Relaxed surfaces of ZnTiN2 (R-3m)

Miller indices refer to the conventional cell with roughly a = 3.0 Å, c = 14.9 Å. A slab's termination, or an adsorbate's site, needn't be the most stable one. Unless it was free, the lattice is the bulk crystal's, which may come from another functional.

A (10-14) slab (14 N, 7 Ti and 7 Zn atoms), relaxed in r2SCAN with the first 12 atoms held:
28
Lattice="3.0279 0 0 0 6.0493 0 0 0 27.671" pbc="T T F"
N 0 0.09 11.63
Ti 1.514 1.509 11.696
Zn 1.514 4.534 11.696
N 0 2.928 11.761
Zn 0 0 13.835
N 1.514 1.605 13.77
Ti 0 3.025 13.835
N 1.514 4.444 13.901
N 0 3.121 15.91
Zn 1.514 1.516 15.975
Ti 1.514 4.54 15.975
N 0 5.96 16.041
N 0 3.118 7.34
Zn 1.514 1.561 7.386
N 0 5.948 7.488
Ti 1.514 4.459 7.556
Ti 0 0.09 9.484
N 1.514 4.624 9.473
N 1.514 1.428 9.618
Zn 0 3.039 9.551
Zn 0 3.011 18.12
N 1.514 4.621 18.053
N 1.514 1.426 18.198
Ti 0 5.96 18.187
Ti 1.514 1.59 20.115
N 0 0.101 20.183
N 0 2.931 20.331
Zn 1.514 4.488 20.285

A (10-17) slab (28 N, 14 Ti and 14 Zn atoms), relaxed in r2SCAN with the first 22 atoms held:
56
Lattice="6.0558 0 0 -1.514 7.8617 0 0 0 26.226" pbc="T T F"
N 1.514 2.555 11.143
N 4.542 2.555 11.143
Ti 0 1.171 11.466
Ti 3.028 1.171 11.466
N 0 7.649 11.789
N 3.028 7.649 11.789
Zn 1.514 6.123 12.29
Zn 4.542 6.123 12.29
N 0 4.596 12.79
N 3.028 4.596 12.79
Ti 1.514 3.212 13.113
Ti 4.542 3.212 13.113
N 0 1.828 13.436
N 3.028 1.828 13.436
Zn 1.514 0.302 13.936
Zn 4.542 0.302 13.936
N 1.514 6.637 14.437
N 4.542 6.637 14.437
Ti 0 5.253 14.76
Ti 3.028 5.253 14.76
N 1.514 3.869 15.083
N 4.542 3.869 15.083
Zn 4.552 7.394 7.534
N -0.001 6.227 7.868
N 3.075 6.19 7.89
Ti 1.418 4.996 8.286
Ti 4.474 4.788 8.436
N 0.029 3.549 8.521
N 3.038 3.487 8.542
Zn 4.548 2.105 9.007
Zn 1.524 2.177 8.985
N -0.009 0.563 9.338
N 3.026 0.539 9.514
Ti 3.006 7.039 9.708
Ti 0.084 7.111 9.717
N 1.478 5.647 10.105
N 4.496 5.586 10.194
Zn -0.009 4.081 10.658
Zn 3.007 4.07 10.671
Zn 0.009 2.343 15.568
Zn 3.049 2.354 15.555
N 1.56 0.838 16.032
N 4.578 0.777 16.121
Ti 1.536 7.247 16.518
Ti 4.458 7.175 16.509
N 3.03 5.885 16.712
N 0.009 5.861 16.888
Zn 4.532 4.248 17.241
Zn 1.508 4.319 17.219
N -0.029 2.876 17.705
N 3.018 2.937 17.684
Ti 1.581 1.636 17.79
Ti 4.638 1.428 17.94
N 2.981 0.234 18.336
N 0.001 0.197 18.358
Zn -0.011 6.892 18.692
